Relaxed surfaces of TeSn2Se (R3m)

Miller indices refer to the conventional cell with roughly a = 4.3 Å, c = 21.6 Å. A slab's termination, or an adsorbate's site, needn't be the most stable one. Unless it was free, the lattice is the bulk crystal's, which may come from another functional.

A (10-14) slab (5 Se, 10 Sn and 5 Te atoms), relaxed in r2SCAN+rVV10 with the first 4 atoms held:
20
Lattice="4.3516 0 0 0 8.7647 0 0 0 26.8078" pbc="T T F"
Se 0 4.375 13.316
Te 0 8.731 13.334
Sn 2.176 2.121 13.36
Sn 2.176 6.314 13.492
Te 0 4.381 7.198
Sn 2.176 6.441 7.314
Se 0 0.034 7.365
Sn 2.176 1.871 7.394
Se 2.176 2.167 10.175
Sn 0 4.16 10.223
Sn 0 8.741 10.156
Te 2.176 6.538 10.304
Te 2.176 2.193 16.481
Sn 0 4.384 16.499
Se 2.176 6.604 16.598
Sn 0 8.575 16.567
Se 0 0.046 19.379
Sn 2.176 6.453 19.389
Sn 2.176 1.851 19.459
Te 0 4.384 19.515

A (11-20) slab (7 Se, 14 Sn and 7 Te atoms), relaxed in r2SCAN+rVV10:
28
Lattice="7.5371 0 0 2.5124 7.1814 0 0 0 27.3347" pbc="T T F"
Te 2.558 7.125 7.12
Sn 2.339 1.681 7.238
Sn 7.345 5.003 7.235
Se 5.116 3.542 7.33
Se 1.284 3.494 9.126
Sn 3.729 5.194 9.145
Sn 6.282 1.741 9.169
Te 6.313 7.08 9.208
Sn 2.411 1.719 11.547
Sn 7.434 5.08 11.545
Te 2.631 7.163 11.533
Se 5.197 3.606 11.555
Sn 6.312 1.819 13.667
Se 1.343 3.532 13.667
Sn 3.804 5.182 13.667
Te 6.37 7.121 13.667
Sn 2.411 1.719 15.788
Se 5.197 3.606 15.779
Sn 7.434 5.08 15.789
Te 2.631 7.163 15.802
Te 6.313 7.08 18.127
Sn 6.282 1.741 18.165
Se 1.284 3.494 18.209
Sn 3.729 5.194 18.189
Se 5.116 3.542 20.005
Sn 2.339 1.681 20.097
Sn 7.345 5.003 20.099
Te 2.558 7.125 20.215

A (21-34) slab (8 Se, 16 Sn and 8 Te atoms), relaxed in r2SCAN+rVV10 with the first 16 atoms held:
32
Lattice="7.6082 0 0 2.4889 11.2409 0 0 0 23.9981" pbc="T T F"
Te 7.569 0.009 9.902
Se 5.04 5.622 9.894
Sn 3.688 8.449 9.914
Sn 6.029 2.876 9.973
Sn 2.443 1.144 11.291
Te 1.206 3.944 11.279
Sn 7.274 6.812 11.35
Se 6.285 9.558 11.271
Se 5.04 2.253 12.648
Sn 3.688 5.079 12.668
Te 2.45 7.88 12.657
Sn 8.518 10.748 12.727
Te 1.206 0.575 14.034
Se 6.285 6.189 14.025
Sn 4.932 9.015 14.045
Sn 7.274 3.443 14.104
Te 7.422 3.288 7.264
Sn 1.287 0.743 7.364
Sn 6.062 6.402 7.454
Se 4.969 8.914 7.46
Sn 2.2 4.458 8.503
Te 8.698 7.273 8.532
Se 3.599 1.579 8.626
Sn 7.126 10.13 8.644
Sn 3.964 1.853 15.289
Te 2.567 4.534 15.43
Sn 8.907 7.591 15.431
Se 7.663 10.172 15.384
Sn 5.032 5.793 16.486
Sn 7.301 0.204 16.574
Se 6.256 2.758 16.566
Te 3.828 8.476 16.751

A (10-17) slab (7 Se, 14 Sn and 7 Te atoms), relaxed in r2SCAN+rVV10 with the first 12 atoms held:
28
Lattice="4.3516 0 0 -2.1758 11.3532 0 0 0 30.3107" pbc="T T F"
Sn 2.176 4.651 11.908
Te 0 2.571 12.469
Sn 2.176 0.288 13.278
Se 2.176 9.727 13.636
Sn 0 7.57 14.291
Te 2.176 5.489 14.853
Sn 0 3.207 15.662
Se 2.176 1.293 16.019
Sn 2.176 10.489 16.675
Te 0 8.408 17.237
Sn 2.176 6.125 18.046
Se 0 4.212 18.403
Sn 0 10.162 7.303
Te 2.175 8.218 7.629
Sn -0.001 5.748 8.578
Se 2.174 3.944 8.958
Sn 0 1.858 9.595
Te -0.002 11.032 10.126
Sn 2.175 8.732 10.808
Se -0.002 6.766 11.111
Sn 2.181 1.926 19.185
Te 2.178 11.227 19.675
Sn 0 8.81 20.47
Se 2.175 7.003 20.696
Sn 0.004 4.71 21.254
Te 2.179 2.795 21.985
Sn 0.002 0.066 22.717
Se 0.002 9.718 23.032
